Relaxed structures: Ce(001) on KMgF3(110) (cubic perovskite structure)

The metal film is strained to fit the substrate, and the learned potential PET-MAD placed it. DFT then relaxed the substrate's upper half and the film's two nearest planes, with the rest of the film rigid.

The strained film alone (24 Ce atoms), relaxed in r2SCAN+rVV10:
24
Lattice="-5.6033 3.9621 0 -5.6033 -7.9243 0 0 0 27.8297" pbc="T T F"
Ce -5.585 -6.301 15.344
Ce -8.669 -4.122 15.282
Ce -1.672 -0.486 15.343
Ce -4.805 1.703 15.262
Ce -5.784 -1.806 15.612
Ce -2.997 -3.788 15.695
Ce -5.97 -3.787 17.448
Ce -4.031 -0.993 17.471
Ce -8.736 -1.8 17.594
Ce -6.861 0.934 17.601
Ce -2.093 1.451 17.618
Ce -4.892 3.425 17.792
Ce -5.324 -6.133 19.847
Ce -8.125 -4.152 19.847
Ce -3.456 -3.491 19.847
Ce -6.257 -1.51 19.847
Ce -1.588 -0.85 19.847
Ce -4.39 1.131 19.847
Ce -7.658 -6.463 22.157
Ce -10.46 -4.482 22.157
Ce -5.79 -3.821 22.157
Ce -8.592 -1.84 22.157
Ce -3.923 -1.18 22.157
Ce -6.724 0.801 22.157

The substrate's slab alone (27 F, 9 K and 9 Mg atoms), relaxed in r2SCAN+rVV10:
45
Lattice="-5.6033 3.9621 0 -5.6033 -7.9243 0 0 0 27.8297" pbc="T T F"
F -6.983 -5.945 5.5
F -6.983 -1.983 5.5
F -6.983 1.979 5.5
K -5.723 -3.965 6.448
K -5.723 -0.003 6.448
K -0.12 -0.003 6.448
F -8.596 -3.963 6.668
F -2.992 -3.963 6.668
F -2.992 -0.001 6.668
Mg -8.352 -5.945 6.76
Mg -8.352 -1.983 6.76
Mg -2.749 -1.982 6.76
F -4.391 -5.944 7.838
F -4.391 -1.982 7.838
F -4.391 1.98 7.838
F -7.162 -5.944 8.272
F -7.162 -1.981 8.272
F -1.559 -1.981 8.272
Mg -5.603 -5.943 9.455
K -8.405 -3.962 9.455
F -5.603 -3.962 9.455
K -2.802 -3.962 9.455
Mg -5.603 -1.981 9.455
F -5.603 0 9.455
K -2.802 0 9.455
F 0 0 9.455
Mg -5.603 1.981 9.455
F -9.648 -1.981 10.638
F -4.044 -1.981 10.638
F -4.044 1.981 10.638
F -6.817 -5.944 11.072
F -6.817 -1.982 11.072
F -6.817 1.98 11.072
F -8.216 -3.963 12.241
Mg -8.46 -1.982 12.15
Mg -2.856 -1.982 12.15
F -8.216 -0.001 12.241
F -2.613 -0.001 12.241
Mg -2.856 1.98 12.15
K -11.088 -3.964 12.459
K -5.484 -3.964 12.459
K -5.484 -0.002 12.459
F -4.225 -5.945 13.409
F -4.225 -1.983 13.409
F -4.225 1.98 13.409

The strained film alone (24 Ce atoms), relaxed in r2SCAN+rVV10:
24
Lattice="-5.6033 3.9621 0 -5.6033 -7.9243 0 0 0 27.8297" pbc="T T F"
Ce -4.428 -5.733 15.796
Ce -7.233 -3.749 15.795
Ce -2.562 -3.09 15.795
Ce -5.365 -1.109 15.796
Ce -0.692 -0.45 15.796
Ce -3.498 1.534 15.796
Ce -6.961 -5.909 18.059
Ce -9.763 -3.928 18.06
Ce -5.094 -3.268 18.059
Ce -7.895 -1.286 18.06
Ce -3.225 -0.626 18.058
Ce -6.028 1.354 18.061
Ce -4.535 -5.662 20.291
Ce -7.337 -3.68 20.291
Ce -2.667 -3.02 20.291
Ce -5.469 -1.039 20.291
Ce -0.8 -0.379 20.291
Ce -3.601 1.602 20.291
Ce -6.87 -5.992 22.601
Ce -9.671 -4.011 22.601
Ce -5.002 -3.35 22.601
Ce -7.804 -1.369 22.601
Ce -3.134 -0.709 22.601
Ce -5.936 1.272 22.601
